Relaxed surfaces of Ti8C4O3 (C2/m)

Miller indices refer to the conventional cell with roughly a = 8.6 Å, b = 8.6 Å, c = 6.1 Å, beta = 134.8°. A slab's termination, or an adsorbate's site, needn't be the most stable one. Unless it was free, the lattice is the bulk crystal's, which may come from another functional.

A (20-1) slab with CTi4O3 beyond the crystal's formula (C9O9Ti20), relaxed in r2SCAN:
38
Lattice="6.0727 0 0 -0.0266 6.0727 0 0 0 23.414" pbc="T T F"
C 3.014 3.027 7.319
O 6.025 6.051 7.3
O 6.041 3.005 7.374
O 2.979 6.055 7.374
Ti 1.548 1.555 7.549
Ti 4.478 1.558 7.568
Ti 1.538 4.485 7.568
Ti 4.474 4.494 7.592
Ti 2.976 0.011 9.547
Ti -0.002 2.976 9.547
C 1.484 1.491 9.568
C 4.52 1.494 9.571
Ti 2.978 2.991 9.6
C 1.475 4.527 9.571
Ti 6.039 6.065 9.576
Ti 1.437 1.443 11.604
Ti 4.585 1.416 11.707
O 2.991 3.004 11.707
O 6.027 3.004 11.707
Ti 1.396 4.591 11.707
O 2.977 6.04 11.707
C 6.014 6.04 11.707
Ti 4.545 4.565 11.81
C 4.507 1.481 13.843
Ti 3.004 3.017 13.814
C 1.461 4.513 13.843
C 4.498 4.517 13.846
Ti 5.989 6.015 13.838
Ti 5.984 3.032 13.867
Ti 3.006 5.997 13.867
Ti 1.507 1.514 15.822
Ti 4.443 1.523 15.846
Ti 1.503 4.45 15.846
Ti 4.434 4.453 15.865
O 6.013 3.002 16.04
O 2.976 6.026 16.04
C 2.968 2.981 16.095
O 6.003 6.029 16.114

A (20-1) slab with Ti8O6 beyond the crystal's formula (C16O18Ti40), relaxed in r2SCAN:
74
Lattice="8.5693 0 0 0 8.607 0 0 0 23.414" pbc="T T F"
C 4.274 0.025 7.344
O 8.54 0.011 7.336
O 4.262 4.315 7.321
C 8.559 4.308 7.344
O 2.11 2.149 7.401
O 6.407 2.166 7.4
O 2.107 6.486 7.409
O 6.409 6.457 7.412
Ti 2.22 0.058 7.579
Ti 8.556 2.226 7.583
Ti 6.454 4.278 7.576
Ti 8.556 6.38 7.586
Ti 4.27 6.555 7.58
Ti 6.321 0.064 7.652
Ti 4.266 2.109 7.679
Ti 2.104 4.263 7.659
C 2.116 0.016 9.591
Ti 2.058 2.125 9.579
Ti 6.457 2.206 9.569
C 8.539 2.158 9.582
C 6.389 4.301 9.588
Ti 8.498 4.319 9.608
Ti 4.268 4.367 9.556
Ti 6.402 6.396 9.575
Ti 2.101 6.516 9.572
C 4.253 6.464 9.583
C 8.537 6.459 9.575
Ti 0.015 8.6 9.58
Ti 4.231 8.558 9.599
Ti 2.048 0.01 11.634
Ti 6.294 4.293 11.627
Ti 4.242 6.373 11.624
O 4.239 0 11.707
C 8.524 0 11.707
O 6.361 2.139 11.679
Ti 8.52 2.054 11.71
O 2.102 2.156 11.694
C 4.239 4.303 11.707
O 8.524 4.303 11.707
O 2.117 6.468 11.735
O 6.375 6.451 11.72
Ti 8.527 6.553 11.704
Ti 4.236 2.234 11.79
Ti 2.184 4.314 11.787
Ti 6.429 8.597 11.78
Ti 4.247 0.049 13.815
Ti 8.463 0.006 13.834
C 4.225 2.143 13.831
Ti 6.377 2.091 13.842
C 8.51 2.148 13.839
Ti 2.075 2.211 13.839
C 2.089 4.306 13.826
Ti 8.549 4.288 13.806
Ti 2.021 6.401 13.845
C 8.508 6.449 13.832
Ti 6.419 6.481 13.835
C 6.361 8.591 13.823
Ti 4.21 4.24 13.858
Ti 4.212 6.498 15.735
Ti 4.207 2.052 15.834
Ti 8.491 2.227 15.828
Ti 2.023 4.328 15.838
Ti 6.373 4.344 15.755
Ti 8.491 6.381 15.831
Ti 2.157 8.543 15.762
Ti 6.258 8.549 15.835
O 2.068 2.15 16.002
O 6.371 2.121 16.005
O 2.071 6.441 16.014
O 6.368 6.458 16.013
O 4.216 4.292 16.093
C 8.488 4.299 16.07
C 4.204 8.582 16.07
O 8.507 8.596 16.078

A (20-1) slab with Ti8O6 beyond the crystal's formula (C16O18Ti40), relaxed in r2SCAN:
74
Lattice="6.0727 0 0 0.0533 12.1454 0 0 0 23.414" pbc="T T F"
O 6.046 0.016 7.317
C 3.039 3.049 7.297
O 3.046 6.125 7.348
O 6.096 6.087 7.289
O 6.086 9.131 7.317
O 3.063 12.13 7.346
O 6.072 3.065 7.384
Ti 1.588 4.523 7.542
Ti 1.585 1.578 7.56
Ti 4.484 1.584 7.581
Ti 4.497 4.519 7.56
Ti 1.494 7.607 7.579
Ti 4.618 7.579 7.597
Ti 1.501 10.662 7.554
Ti 4.614 10.662 7.581
Ti 0.025 3.103 9.545
Ti 3.003 6.071 9.533
Ti 0.057 9.163 9.533
Ti 3.029 12.121 9.537
Ti 6.068 0.001 9.589
C 1.497 1.548 9.569
Ti 3.009 3.079 9.592
C 1.515 4.583 9.564
C 4.548 4.577 9.572
Ti 6.082 6.096 9.578
C 1.542 7.623 9.578
Ti 3.036 9.15 9.627
C 4.567 10.644 9.577
C 1.537 10.653 9.574
Ti 1.467 4.63 11.599
Ti 1.488 10.702 11.603
O 3.005 0.033 11.705
C 6.04 0.037 11.709
Ti 1.428 1.48 11.711
O 3.017 3.069 11.707
O 6.054 3.069 11.707
Ti 4.607 4.657 11.703
O 3.03 6.105 11.709
C 6.067 6.1 11.705
Ti 1.447 7.554 11.704
O 3.044 9.141 11.707
O 6.08 9.141 11.707
Ti 4.641 10.729 11.71
Ti 4.568 1.508 11.815
Ti 4.6 7.58 11.811
Ti 6.026 0.041 13.836
C 1.487 1.56 13.842
Ti 3.026 3.059 13.822
C 4.538 4.589 13.845
Ti 6.039 6.136 13.825
C 1.521 7.639 13.837
C 4.551 7.63 13.84
Ti 3.052 9.133 13.787
C 4.546 10.66 13.836
Ti 3.032 0.067 13.881
C 4.52 1.555 13.85
Ti 6.01 3.035 13.869
Ti 3.059 6.162 13.877
Ti 6.031 9.12 13.881
Ti 1.551 4.553 15.833
Ti 1.474 7.621 15.833
Ti 1.47 10.704 15.817
Ti 4.594 10.676 15.835
Ti 1.538 1.619 15.854
Ti 4.447 1.614 15.872
Ti 4.45 4.559 15.854
Ti 4.587 7.621 15.86
O 6.036 3.073 16.03
O 2.989 0.012 16.066
O 6.011 0.05 16.125
C 2.996 3.088 16.117
O 6.062 6.122 16.097
O 3.025 6.153 16.068
O 6.075 9.152 16.097
